Relaxed point defects in Ti4AsC3 (P63/mmc)

Each is one defect in a periodic cell, named by the atoms that it adds and removes. Nearby atoms may have rearranged, and its site needn't be the most stable one. Unless it was free, the lattice is the bulk crystal's, which may come from another functional.

Cu in place of one Ti atom (As14C42CuTi55), relaxed in r2SCAN:
112
Lattice="7.8401 -2.7159 0 -1.568 8.1477 0 -4.7041 13.5794 21.9134" pbc="T T T"
C -1.568 8.147 0.01
Ti 4.704 -0.905 1.176
Ti 0.001 1.804 1.191
Ti 3.137 1.81 1.176
Ti 6.271 1.81 1.176
Ti 1.568 4.526 1.181
Ti 4.709 4.531 1.19
Ti -0.006 7.244 1.191
C 1.623 0.942 2.478
C 4.704 0.905 2.51
C 0.005 3.601 2.507
C 3.151 3.635 2.507
C 6.277 3.553 2.478
C 1.549 6.342 2.507
C 4.645 6.366 2.478
Cu -1.568 8.146 3.327
Ti 6.272 -0.036 3.555
Ti 1.575 2.691 3.558
Ti 4.734 2.733 3.554
Ti -0.024 5.436 3.557
Ti 3.153 5.449 3.557
Ti 1.536 8.164 3.555
As 6.28 1.795 5.465
As 1.568 4.526 5.479
As 4.728 4.54 5.518
As 3.119 7.243 5.464
As -0.025 7.254 5.518
As -1.567 9.935 5.52
As 1.579 9.971 5.465
Ti 4.704 2.721 7.395
Ti 0.004 5.439 7.397
Ti 3.139 5.425 7.397
Ti -1.568 8.149 7.41
Ti 1.563 8.146 7.394
Ti 4.709 8.145 7.394
Ti -0.008 10.865 7.397
C 3.134 3.621 8.466
C -1.567 6.331 8.468
C 1.57 6.336 8.467
C 4.699 6.339 8.469
C 0.005 9.057 8.469
C 3.136 9.053 8.454
C -1.567 11.771 8.467
Ti 4.704 4.526 9.784
Ti 0 7.243 9.784
Ti 3.138 7.24 9.781
Ti -1.568 9.959 9.784
Ti 1.565 9.958 9.781
Ti -3.135 12.677 9.782
Ti 0.001 12.674 9.781
C 3.136 5.432 10.973
C -1.568 8.148 10.972
C 1.569 8.149 10.973
C -3.137 10.864 10.973
C 0.001 10.863 10.973
C 3.137 10.863 10.973
C -1.569 13.58 10.973
Ti 1.569 6.337 12.168
Ti 4.705 6.338 12.168
Ti 0 9.052 12.168
Ti 3.136 9.053 12.168
Ti -1.568 11.77 12.168
Ti 1.568 11.769 12.168
Ti -3.136 14.485 12.168
C 3.137 7.242 13.479
C -1.568 9.958 13.479
C 1.568 9.959 13.478
C -3.135 12.674 13.478
C 0 12.674 13.479
C 3.137 12.675 13.479
C -1.569 15.39 13.479
Ti 1.569 8.148 14.546
Ti -3.135 10.864 14.545
Ti 0.001 10.863 14.545
Ti 3.136 10.864 14.546
Ti -1.568 13.58 14.547
Ti 1.568 13.58 14.547
Ti -3.136 16.295 14.546
As 0.001 9.055 16.437
As 3.135 9.055 16.435
As -1.568 11.768 16.437
As 1.568 11.767 16.436
As -3.137 14.484 16.437
As -0.001 14.486 16.434
As -4.704 17.201 16.438
Ti 0.001 10.865 18.324
Ti 3.137 10.864 18.326
Ti -1.569 13.579 18.324
Ti 1.569 13.58 18.324
Ti -3.137 16.295 18.323
Ti -0.001 16.298 18.325
Ti -4.706 19.011 18.323
C -3.138 12.674 19.397
C 0 12.675 19.394
C -4.703 15.389 19.397
C -1.568 15.39 19.393
C 1.567 15.389 19.393
C -3.136 18.106 19.389
C 0 18.108 19.398
Ti 1.568 11.763 20.704
Ti -3.141 14.487 20.703
Ti 0 14.485 20.699
Ti -4.705 17.198 20.706
Ti -1.565 17.201 20.706
Ti 1.573 17.203 20.703
Ti -3.139 19.919 20.706
C -1.565 13.577 21.899
C 1.568 13.584 21.898
C -3.137 16.301 21.9
C -0.004 16.293 21.898
C -4.7 19.009 21.899
C -1.572 19.008 21.899

Cu in place of one C atom (As14C41CuTi56), relaxed in r2SCAN:
112
Lattice="7.8401 -2.7159 0 -1.568 8.1477 0 -4.7041 13.5794 21.9134" pbc="T T T"
Cu 0 0 0
C 3.142 -0.001 0.001
C 6.271 0.006 0.001
C 1.572 2.72 -0.001
C 4.7 2.711 0.001
C 0.002 5.426 -0.001
C 3.13 5.433 -0.001
Ti 4.729 -0.911 1.208
Ti 3.119 1.792 1.208
Ti 6.266 1.835 1.208
Ti 1.568 4.526 1.21
Ti -0.002 1.988 1.301
Ti 4.552 4.436 1.301
Ti 0.155 7.156 1.301
C 1.573 0.908 2.534
C 4.704 0.905 2.534
C -0.002 3.634 2.535
C 3.126 3.613 2.534
C 6.272 3.615 2.534
C 1.581 6.332 2.535
C 4.699 6.34 2.533
Ti 6.253 0.006 3.625
Ti 1.573 2.715 3.637
Ti 4.709 2.694 3.624
Ti -0.003 5.428 3.637
Ti 3.134 5.436 3.636
Ti -1.568 8.148 3.562
Ti 1.585 8.161 3.625
As 6.276 1.806 5.5
As 1.568 4.526 5.501
As 4.712 4.525 5.495
As 3.13 7.241 5.5
As -0.004 7.25 5.494
As -1.574 9.951 5.493
As 1.57 9.963 5.501
Ti 4.704 2.715 7.39
Ti -0.001 5.434 7.389
Ti 3.138 5.431 7.389
Ti -1.569 8.148 7.394
Ti 1.568 8.147 7.39
Ti 4.704 8.149 7.39
Ti -0.001 10.862 7.388
C 3.135 3.62 8.452
C -1.567 6.339 8.453
C 1.568 6.337 8.452
C 4.705 6.336 8.453
C -0.001 9.053 8.454
C 3.136 9.053 8.452
C -1.568 11.769 8.451
Ti 4.704 4.526 9.766
Ti 0.001 7.242 9.766
Ti 3.137 7.242 9.767
Ti -1.568 9.959 9.766
Ti 1.568 9.958 9.767
Ti -3.137 12.675 9.767
Ti 0 12.674 9.766
C 3.136 5.432 10.957
C -1.569 8.148 10.957
C 1.568 8.148 10.957
C -3.136 10.864 10.957
C 0 10.863 10.957
C 3.137 10.863 10.956
C -1.568 13.579 10.956
Ti 1.568 6.337 12.147
Ti 4.705 6.337 12.147
Ti 0 9.054 12.146
Ti 3.136 9.052 12.147
Ti -1.569 11.769 12.147
Ti 1.567 11.769 12.148
Ti -3.136 14.485 12.147
C 3.136 7.242 13.462
C -1.568 9.959 13.461
C 1.569 9.959 13.46
C -3.137 12.675 13.46
C 0 12.674 13.462
C 3.135 12.672 13.46
C -1.567 15.391 13.462
Ti 1.569 8.15 14.525
Ti -3.136 10.862 14.523
Ti 0 10.864 14.523
Ti 3.137 10.863 14.519
Ti -1.57 13.581 14.524
Ti 1.569 13.577 14.524
Ti -3.136 16.296 14.523
As -0.002 9.048 16.412
As 3.142 9.06 16.42
As -1.562 11.77 16.413
As 1.572 11.761 16.419
As -3.144 14.486 16.418
As 0 14.485 16.413
As -4.708 17.205 16.413
Ti -0.017 10.85 18.289
Ti -1.566 13.576 18.277
Ti 1.571 13.584 18.277
Ti -3.141 16.317 18.289
Ti -0.005 16.296 18.277
Ti -4.685 19.005 18.289
Ti 3.136 10.863 18.351
C -3.131 12.671 19.38
C -0.013 12.679 19.378
C -4.704 15.397 19.38
C -1.558 15.398 19.379
C 1.57 15.377 19.379
C -3.136 18.106 19.379
C -0.005 18.103 19.38
Ti 1.413 11.856 20.612
Ti -2.984 14.575 20.612
Ti 1.57 17.024 20.612
Ti 0 14.485 20.704
Ti -4.698 17.176 20.706
Ti -1.551 17.219 20.706
Ti -3.161 19.923 20.706

Cu in place of one As atom (As13C42CuTi56), relaxed in r2SCAN:
112
Lattice="7.8401 -2.7159 0 -1.568 8.1477 0 -4.7041 13.5794 21.9134" pbc="T T T"
Ti 4.7 -0.908 1.168
Ti 0 1.81 1.155
Ti 3.139 1.812 1.169
Ti 6.27 1.813 1.168
Ti 1.569 4.532 1.168
Ti 4.704 4.524 1.169
Ti 0.004 7.239 1.168
C 1.578 0.9 2.473
C 4.712 0.903 2.5
C -0.001 3.632 2.473
C 3.13 3.615 2.501
C 6.271 3.63 2.501
C 1.568 6.337 2.502
C 4.695 6.331 2.473
Ti 6.279 -0.004 3.518
Ti 1.561 2.711 3.519
Ti -1.568 8.156 3.52
Ti 4.704 2.716 3.576
Ti 0.004 5.418 3.561
Ti 3.146 5.44 3.561
Ti 1.556 8.15 3.561
As 6.284 1.734 5.478
As 1.542 4.469 5.479
As 4.763 4.572 5.478
As 3.199 7.247 5.478
As -0.036 7.294 5.478
Cu -1.573 9.963 5.478
As 1.496 9.985 5.478
Ti 4.703 2.715 7.381
Ti 0.003 5.418 7.396
Ti 3.144 5.44 7.396
Ti 4.711 8.144 7.439
Ti -1.569 8.156 7.437
Ti 1.556 8.151 7.396
Ti -0.008 10.858 7.438
C 3.129 3.615 8.456
C -1.57 6.346 8.456
C 1.568 6.337 8.455
C 4.695 6.331 8.484
C 0.009 9.048 8.483
C 3.144 9.05 8.457
C -1.569 11.779 8.484
Ti 4.704 4.523 9.788
Ti 0.004 7.239 9.788
Ti 3.131 7.24 9.789
Ti -1.568 9.958 9.802
Ti 1.571 9.959 9.788
Ti -3.138 12.676 9.788
Ti 0.001 12.679 9.789
C 3.134 5.431 10.977
C -1.569 8.146 10.98
C 1.569 8.146 10.977
C -3.137 10.865 10.98
C 0.001 10.864 10.98
C 3.136 10.864 10.975
C -1.567 13.581 10.977
Ti 1.568 6.337 12.171
Ti 4.703 6.336 12.171
Ti 0.002 9.053 12.171
Ti 3.136 9.053 12.17
Ti -1.568 11.77 12.171
Ti 1.568 11.769 12.171
Ti -3.136 14.485 12.17
C 3.137 7.242 13.482
C -1.568 9.958 13.485
C 1.568 9.958 13.482
C -3.135 12.674 13.482
C 0 12.675 13.482
C 3.136 12.675 13.481
C -1.567 15.39 13.482
Ti 1.57 8.147 14.548
Ti -3.135 10.865 14.549
Ti 0.001 10.864 14.549
Ti 3.136 10.864 14.548
Ti -1.568 13.581 14.549
Ti 1.567 13.579 14.549
Ti -3.136 16.295 14.548
As 0 9.052 16.434
As 3.136 9.054 16.435
As -1.568 11.769 16.435
As 1.568 11.769 16.434
As -3.137 14.485 16.436
As 0.001 14.486 16.436
As -4.704 17.2 16.435
Ti -0.001 10.863 18.322
Ti 3.135 10.864 18.321
Ti -1.566 13.579 18.321
Ti 1.567 13.582 18.322
Ti -3.136 16.295 18.321
Ti 0 16.296 18.321
Ti -4.704 19.014 18.321
C -3.136 12.675 19.388
C 0 12.674 19.387
C -4.704 15.391 19.385
C -1.569 15.39 19.388
C 1.569 15.39 19.388
C -3.137 18.106 19.388
C 0 18.107 19.388
Ti 1.567 11.768 20.699
Ti -3.135 14.484 20.699
Ti 0 14.484 20.7
Ti -4.704 17.202 20.699
Ti -1.569 17.201 20.7
Ti 1.568 17.201 20.7
Ti -3.136 19.917 20.699
C 3.135 10.862 21.891
C -1.567 13.578 21.893
C 1.567 13.581 21.89
C -3.134 16.295 21.89
C 0 16.295 21.895
C -4.703 19.013 21.893
C -1.569 19.011 21.893
